Relaxed point defects in Ta2OsAl3 (P63/mmc)

Each is one defect in a periodic cell, named by the atoms that it adds and removes. Nearby atoms may have rearranged, and its site needn't be the most stable one. Unless it was free, the lattice is the bulk crystal's, which may come from another functional.

One Ta vacancy (Al24Os8Ta15), relaxed in r2SCAN:
47
Lattice="-5.0924 0 8.1815 -5.0924 0 -8.1815 5.0924 -8.8203 0" pbc="T T T"
Al -3.84 -3.674 -6.266
Al -5.102 -1.479 -6.231
Al -1.302 -8.117 -6.122
Al -2.576 -5.907 -6.127
Ta -2.556 -1.457 -4.675
Ta 0.026 -5.889 -4.472
Os -2.73 -4.443 -4.076
Os -5.073 -0.013 -4.102
Ta -2.496 -7.344 -3.6
Ta -5.055 -2.945 -3.55
Al -1.347 -5.176 -2.052
Al 0.009 -7.332 -2.031
Al 1.267 -5.136 -2.004
Al -2.6 -2.983 -2.015
Al -6.367 -0.75 -2.042
Al -3.793 -0.75 -2.037
Al -1.27 -0.749 -2.029
Ta 2.647 -7.309 -0.578
Ta -5.078 -3.014 -0.559
Ta -0.018 -2.94 -0.573
Ta -2.602 -7.309 -0.533
Os 0.017 -8.808 -0.006
Os -5.086 -8.628 -0.031
Os -2.764 -4.556 -0.05
Os -7.458 -4.502 -0.014
Al -5.085 -5.873 0.526
Ta -0.002 -5.903 0.545
Ta -7.636 -1.477 0.573
Ta -2.553 -1.458 0.555
Al -1.3 -3.678 1.911
Al -1.279 -8.088 2.036
Al 1.29 -8.096 2.045
Al -3.844 -3.65 2.043
Al -5.112 -1.504 2.007
Al -3.777 -8.11 2.063
Al -2.498 -5.904 2.068
Al -6.408 -3.652 2.149
Ta 0.019 -5.867 3.464
Ta -2.545 -1.485 3.485
Os -2.568 -4.374 4.056
Os -5.093 -0.068 4.074
Ta -2.509 -7.319 4.641
Ta -5.101 -2.978 4.653
Al 0.15 -7.251 5.991
Al -1.12 -5.091 6.01
Al -2.541 -2.935 6.162
Al -3.809 -0.75 6.15

One Os vacancy (Al24Os7Ta16), relaxed in r2SCAN:
47
Lattice="-5.0924 0 8.1815 -5.0924 0 -8.1815 5.0924 -8.8203 0" pbc="T T T"
Al -1.288 -8.083 -6.293
Al -5.092 -1.479 -6.296
Al -2.542 -5.899 -6.132
Al -3.829 -3.657 -6.134
Ta 0 -5.915 -4.679
Ta -2.577 -1.452 -4.664
Os -5.092 0 -4.179
Os -2.538 -4.41 -4.091
Ta -2.577 -7.369 -3.518
Ta -5.092 -2.942 -3.547
Al 0 -7.348 -2.088
Al -1.26 -5.159 -2.057
Al 1.26 -5.159 -2.057
Al -6.375 -0.733 -2.078
Al -3.809 -0.733 -2.078
Al -3.829 -5.163 -2.047
Al -2.542 -2.922 -2.05
Al -1.288 -0.737 -1.889
Ta -2.49 -7.336 -0.557
Ta 2.49 -7.336 -0.557
Ta 0 -3 -0.553
Ta -5.092 -2.934 -0.577
Os -2.546 -4.41 0
Os 2.546 -4.41 0
Os -5.092 0 0
Ta 0 -5.887 0.577
Ta -5.092 -5.821 0.553
Ta -7.583 -1.485 0.557
Ta -2.602 -1.485 0.557
Al -3.805 -8.083 1.889
Al -2.55 -5.899 2.05
Al -1.263 -3.657 2.047
Al -1.283 -8.088 2.078
Al 1.283 -8.088 2.078
Al -6.353 -3.661 2.057
Al -3.832 -3.661 2.057
Al -5.092 -1.473 2.088
Ta 0 -5.879 3.547
Ta -2.516 -1.452 3.518
Os -2.554 -4.41 4.091
Os -5.092 0 4.179
Ta -2.516 -7.369 4.664
Ta -5.092 -2.905 4.679
Al -1.263 -5.163 6.134
Al -2.55 -2.922 6.132
Al 0 -7.341 6.296
Al -3.805 -0.737 6.293

One Al vacancy (Al23Os8Ta16), relaxed in r2SCAN:
47
Lattice="-5.0924 0 8.1815 -5.0924 0 -8.1815 5.0924 -8.8203 0" pbc="T T T"
Al -1.275 -8.073 -6.136
Al -2.546 -5.875 -6.136
Al -3.843 -3.655 -6.136
Al -5.106 -1.477 -6.136
Ta -2.546 -1.422 -4.681
Ta 0.001 -5.863 -4.638
Os 0.061 -8.812 -4.096
Os -2.546 -4.344 -4.077
Ta -2.546 -7.363 -3.543
Ta -5.071 -2.934 -3.521
Al -3.837 -5.157 -2.078
Al -1.256 -5.157 -2.078
Al -6.375 -0.76 -2.093
Al 0 -7.345 -2.045
Al 1.256 -5.157 -2.013
Al -3.81 -0.76 -1.997
Al -1.283 -0.76 -1.997
Al -2.546 -2.964 -1.914
Ta -2.546 -7.339 -0.606
Ta -5.113 -2.934 -0.57
Ta 0.021 -2.934 -0.57
Ta 2.546 -7.363 -0.547
Os -5.031 -8.812 0.005
Os -0.061 -8.812 0.005
Os -2.546 -4.641 0.041
Os -7.639 -4.344 -0.014
Ta -5.091 -5.863 0.548
Ta -0.001 -5.863 0.548
Ta -2.546 -1.485 0.568
Ta -7.639 -1.422 0.59
Al 1.275 -8.073 2.045
Al -3.791 -7.902 2.045
Al -1.301 -7.902 2.045
Al -6.342 -3.655 2.045
Al -3.808 -3.748 2.045
Al -1.284 -3.748 2.045
Al -5.078 -1.477 2.045
Ta -0.001 -5.863 3.543
Ta -2.546 -1.485 3.523
Os -2.546 -4.641 4.05
Os -0.061 -8.812 4.086
Ta -2.546 -7.339 4.696
Ta -5.113 -2.934 4.66
Al -2.546 -2.964 6.005
Al 0 -7.345 6.136
Al -3.81 -0.76 6.088
Al -1.256 -5.157 6.168
